Relaxed surfaces of NpSiAl2 (P4/mmm)

Miller indices refer to the conventional cell with roughly a = 4.1 Å, c = 4.3 Å. A slab's termination, or an adsorbate's site, needn't be the most stable one. Unless it was free, the lattice is the bulk crystal's, which may come from another functional.

A (111) slab (12 Al, 6 Np and 6 Si atoms), relaxed in RPBE:
24
Lattice="6 0 0 0.2532 10.1606 0 0 0 20.1401" pbc="T T F"
Al 4.567 0.722 7.61
Np 6.016 3.326 7.632
Al 3.02 3.393 7.64
Al 1.694 5.802 7.61
Np 3.143 8.406 7.632
Al 6.146 8.473 7.64
Si 1.264 0.665 7.818
Si 4.39 5.745 7.818
Np 2.873 1.543 10.07
Al 5.873 1.543 10.07
Si 1.437 4.084 10.07
Al 4.437 4.084 10.07
Al 3 6.624 10.07
Np 6 6.624 10.07
Al 1.563 9.164 10.07
Si 4.563 9.164 10.07
Si 4.483 2.422 12.322
Si 1.61 7.502 12.322
Al 1.18 2.365 12.53
Np 2.857 4.841 12.508
Al 5.854 4.774 12.5
Al 4.306 7.445 12.53
Al 2.98 9.854 12.5
Np 5.984 9.921 12.508

A (111) slab with H added as an adsorbate (12 Al, 1 H, 6 Np and 6 Si atoms), relaxed in RPBE with the first 16 atoms held:
25
Lattice="6 0 0 0.2532 10.1606 0 0 0 20.1401" pbc="T T F"
Al 4.567 0.722 6.36
Np 6.016 3.326 6.382
Al 3.02 3.393 6.39
Al 1.694 5.802 6.36
Np 3.143 8.406 6.382
Al 6.146 8.473 6.39
Si 1.264 0.665 6.568
Si 4.39 5.745 6.568
Np 2.873 1.543 8.82
Al 5.873 1.543 8.82
Si 1.437 4.084 8.82
Al 4.437 4.084 8.82
Al 3 6.624 8.82
Np 6 6.624 8.82
Al 1.563 9.164 8.82
Si 4.563 9.164 8.82
Si 4.426 2.391 11.114
Si 1.607 7.49 11.08
Np 2.846 4.844 11.245
Al 1.166 2.368 11.304
Al 5.834 4.786 11.288
Al 4.32 7.447 11.293
Al 2.992 9.849 11.276
Np 6.008 9.933 11.258
H 1.481 0.735 12.335

A (111) slab with H added as an adsorbate (12 Al, 1 H, 6 Np and 6 Si atoms, net moment 0.1 μB), relaxed in RPBE with the first 16 atoms held:
25
Lattice="6 0 0 0.2532 10.1606 0 0 0 20.1401" pbc="T T F"
Al 4.567 0.722 6.36
Np 6.016 3.326 6.382
Al 3.02 3.393 6.39
Al 1.694 5.802 6.36
Np 3.143 8.406 6.382
Al 6.146 8.473 6.39
Si 1.264 0.665 6.568
Si 4.39 5.745 6.568
Np 2.873 1.543 8.82
Al 5.873 1.543 8.82
Si 1.437 4.084 8.82
Al 4.437 4.084 8.82
Al 3 6.624 8.82
Np 6 6.624 8.82
Al 1.563 9.164 8.82
Si 4.563 9.164 8.82
Si 4.55 2.422 11.115
Si 1.594 7.47 11.101
Al 5.8 4.829 11.174
Al 2.976 9.828 11.23
Al 1.234 2.305 11.276
Np 2.825 4.79 11.278
Al 4.285 7.423 11.267
Np 5.984 9.894 11.261
H 1.821 3.246 12.576

A (111) slab with CO added as an adsorbate (12 Al, 1 C, 6 Np, 1 O and 6 Si atoms, net moment 0.4 μB), relaxed in RPBE with the first 16 atoms held:
26
Lattice="6 0 0 0.2532 10.1606 0 0 0 20.1401" pbc="T T F"
Al 4.567 0.722 6.36
Np 6.016 3.326 6.382
Al 3.02 3.393 6.39
Al 1.694 5.802 6.36
Np 3.143 8.406 6.382
Al 6.146 8.473 6.39
Si 1.264 0.665 6.568
Si 4.39 5.745 6.568
Np 2.873 1.543 8.82
Al 5.873 1.543 8.82
Si 1.437 4.084 8.82
Al 4.437 4.084 8.82
Al 3 6.624 8.82
Np 6 6.624 8.82
Al 1.563 9.164 8.82
Si 4.563 9.164 8.82
Si 4.514 2.456 11.003
Si 1.616 7.52 11.054
Al 4.306 7.487 11.191
Al 2.974 9.851 11.247
Al 1.222 2.3 11.28
Al 5.84 4.831 11.261
Np 2.868 4.866 11.33
Np 5.975 9.928 11.275
C 1.08 3.872 12.596
O 2.013 4.372 13.356

A (111) slab with CO added as an adsorbate (12 Al, 1 C, 6 Np, 1 O and 6 Si atoms), relaxed in RPBE with the first 16 atoms held:
26
Lattice="6 0 0 0.2532 10.1606 0 0 0 20.1401" pbc="T T F"
Al 4.567 0.722 6.36
Np 6.016 3.326 6.382
Al 3.02 3.393 6.39
Al 1.694 5.802 6.36
Np 3.143 8.406 6.382
Al 6.146 8.473 6.39
Si 1.264 0.665 6.568
Si 4.39 5.745 6.568
Np 2.873 1.543 8.82
Al 5.873 1.543 8.82
Si 1.437 4.084 8.82
Al 4.437 4.084 8.82
Al 3 6.624 8.82
Np 6 6.624 8.82
Al 1.563 9.164 8.82
Si 4.563 9.164 8.82
Si 4.501 2.433 11.073
Si 1.583 7.538 11.068
Al 1.241 2.4 11.247
Al 5.913 4.74 11.226
Al 4.283 7.516 11.224
Np 2.965 4.909 11.306
Al 2.988 9.893 11.258
Np 5.994 9.962 11.263
C 4.424 5.748 12.983
O 4.969 6.054 13.994

A (111) slab with CO added as an adsorbate (12 Al, 1 C, 6 Np, 1 O and 6 Si atoms, net moment 0.7 μB), relaxed in RPBE with the first 16 atoms held:
26
Lattice="6 0 0 0.2532 10.1606 0 0 0 20.1401" pbc="T T F"
Al 4.567 0.722 6.36
Np 6.016 3.326 6.382
Al 3.02 3.393 6.39
Al 1.694 5.802 6.36
Np 3.143 8.406 6.382
Al 6.146 8.473 6.39
Si 1.264 0.665 6.568
Si 4.39 5.745 6.568
Np 2.873 1.543 8.82
Al 5.873 1.543 8.82
Si 1.437 4.084 8.82
Al 4.437 4.084 8.82
Al 3 6.624 8.82
Np 6 6.624 8.82
Al 1.563 9.164 8.82
Si 4.563 9.164 8.82
Si 1.643 7.518 11.033
Si 4.413 2.38 11.067
Al 5.895 4.727 11.2
Al 4.306 7.521 11.172
Np 2.887 4.874 11.268
Al 3.05 9.946 11.337
Al 1.292 2.365 11.358
Np 6.037 9.95 11.365
C 1.585 0.8 12.717
O 0.679 0.253 13.443
